Relaxed surfaces of IEu2O2 (I4/mmm)

Miller indices refer to the conventional cell with roughly a = 4.1 Å, c = 13.4 Å. A slab's termination, or an adsorbate's site, needn't be the most stable one. Unless it was free, the lattice is the bulk crystal's, which may come from another functional.

A (103) slab (8 Eu, 4 I and 8 O atoms, net moment 52 μB), relaxed in r2SCAN:
20
Lattice="4.1138 0 0 -2.0569 9.1236 0 0 0 26.0655" pbc="T T F"
O 2.057 2.42 7.765
Eu 0 3.141 8.388
I 2.057 6.439 8.482
Eu 2.057 0.276 8.619
O 0 1.08 9.302
O 0 8.861 10.84
I 2.057 3.564 11.487
Eu 0 6.66 11.547
Eu 0 0.49 11.558
O 2.057 7.435 12.295
O 0 6.024 13.77
Eu 0 3.845 14.507
Eu 2.057 6.799 14.518
I 2.057 0.771 14.579
O 2.057 4.599 15.226
O 0 3.256 16.763
Eu 2.057 4.06 17.446
I 0 7.02 17.584
Eu 0 1.194 17.677
O 2.057 1.915 18.301

A (102) slab (12 Eu, 6 I and 12 O atoms, net moment 52.1 μB), relaxed in r2SCAN:
30
Lattice="4.1138 0 0 0 15.7589 0 0 0 25.3371" pbc="T T F"
Eu 0 7.291 7.808
O 2.057 8.147 8.096
I 2.057 4.489 8.223
O 2.057 0.626 8.314
Eu 0 1.461 8.793
Eu 2.057 14.461 9.569
O 0 7.415 10.002
I 0 11.511 9.987
O 0 15.377 10.091
Eu 2.057 8.375 10.41
Eu 0 5.466 11.284
I 2.057 2.504 11.827
O 2.057 6.441 11.759
O 2.057 14.369 11.847
Eu 0 15.257 12.424
Eu 2.057 12.327 12.913
I 0 9.322 13.51
O 0 13.216 13.491
O 0 5.384 13.579
Eu 2.057 6.36 14.053
Eu 0 3.451 14.927
O 2.057 12.208 15.246
O 2.057 4.411 15.335
I 2.057 0.314 15.35
Eu 0 13.124 15.768
Eu 2.057 10.365 16.544
O 0 11.2 17.023
I 0 7.337 17.114
O 0 3.679 17.241
Eu 2.057 4.534 17.529

A (215) slab (14 Eu, 7 I and 14 O atoms, net moment 91 μB), relaxed in r2SCAN:
35
Lattice="9.1987 0 0 -4.5993 8.1435 0 0 0 25.6506" pbc="T T F"
O 2.599 5.947 7.913
Eu 4.253 4.565 7.973
I 1.909 2.128 8.393
O 5.282 6.29 8.685
Eu 3.642 7.827 8.825
I 7.067 2.957 9.341
Eu 0.925 5.573 9.364
O -0.803 6.896 9.485
O 1.865 7.432 10.234
Eu 4.583 0.663 10.373
Eu -2.739 6.605 10.571
O 4.605 8.021 10.896
I 3.703 4.193 11.35
O 2.752 0.319 11.702
Eu 0.958 1.749 11.822
Eu 2.813 7.628 12.31
O 5.516 0.813 12.496
I 0 5.195 12.825
O 8.282 1.434 13.154
Eu 6.386 2.763 13.34
Eu 3.641 0.498 13.829
O 1.847 1.928 13.948
I 5.496 6.197 14.3
O 4.594 2.369 14.755
Eu 2.739 3.786 15.079
Eu 0.016 1.584 15.277
O 7.334 2.959 15.417
O 0.803 3.495 16.165
Eu -0.925 4.818 16.287
I 2.132 7.434 16.31
Eu 5.556 2.563 16.825
O 3.916 4.101 16.966
I 2.691 0.119 17.257
O 6.599 4.443 17.737
Eu 4.945 5.825 17.677

A (101) slab (6 Eu, 3 I and 6 O atoms, net moment 39 μB), relaxed in r2SCAN with the first 5 atoms held:
15
Lattice="4.1138 0 0 -2.0569 7.028 0 0 0 25.9139" pbc="T T F"
Eu 2.057 0.395 11.664
O 0 1.407 11.974
I 2.057 4.62 12.957
O 2.057 0.805 13.94
Eu 0 1.818 14.25
Eu 2.057 1.374 7.906
O 0 2.266 7.991
I 2.057 5.781 9.015
O 2.057 1.994 10.013
Eu 0 3.009 10.214
Eu 0 6.231 15.699
O 0 0.219 15.901
I 2.057 3.459 16.899
O 0 6.974 17.923
Eu 0 0.838 18.008

A (112) slab (8 Eu, 4 I and 8 O atoms, net moment 52 μB), relaxed in r2SCAN:
20
Lattice="5.8177 0 0 0 7.3228 0 0 0 25.2969" pbc="T T F"
Eu 0 4.124 8.123
I 2.909 6.202 8.515
O 1.364 2.631 8.737
O 4.454 2.631 8.737
Eu 0 1.016 9.561
Eu 2.909 2.899 10.337
O 1.456 1.349 11.317
O 4.361 1.349 11.317
I 0 5.059 11.328
Eu 2.909 7.138 12.221
Eu 0 1.73 13.076
O 1.452 0.196 13.98
O 4.365 0.196 13.98
I 2.909 3.809 13.969
Eu 0 5.969 14.96
Eu 2.909 0.53 15.736
O 1.545 6.237 16.56
O 4.273 6.237 16.56
I 0 2.666 16.781
Eu 2.909 4.744 17.174
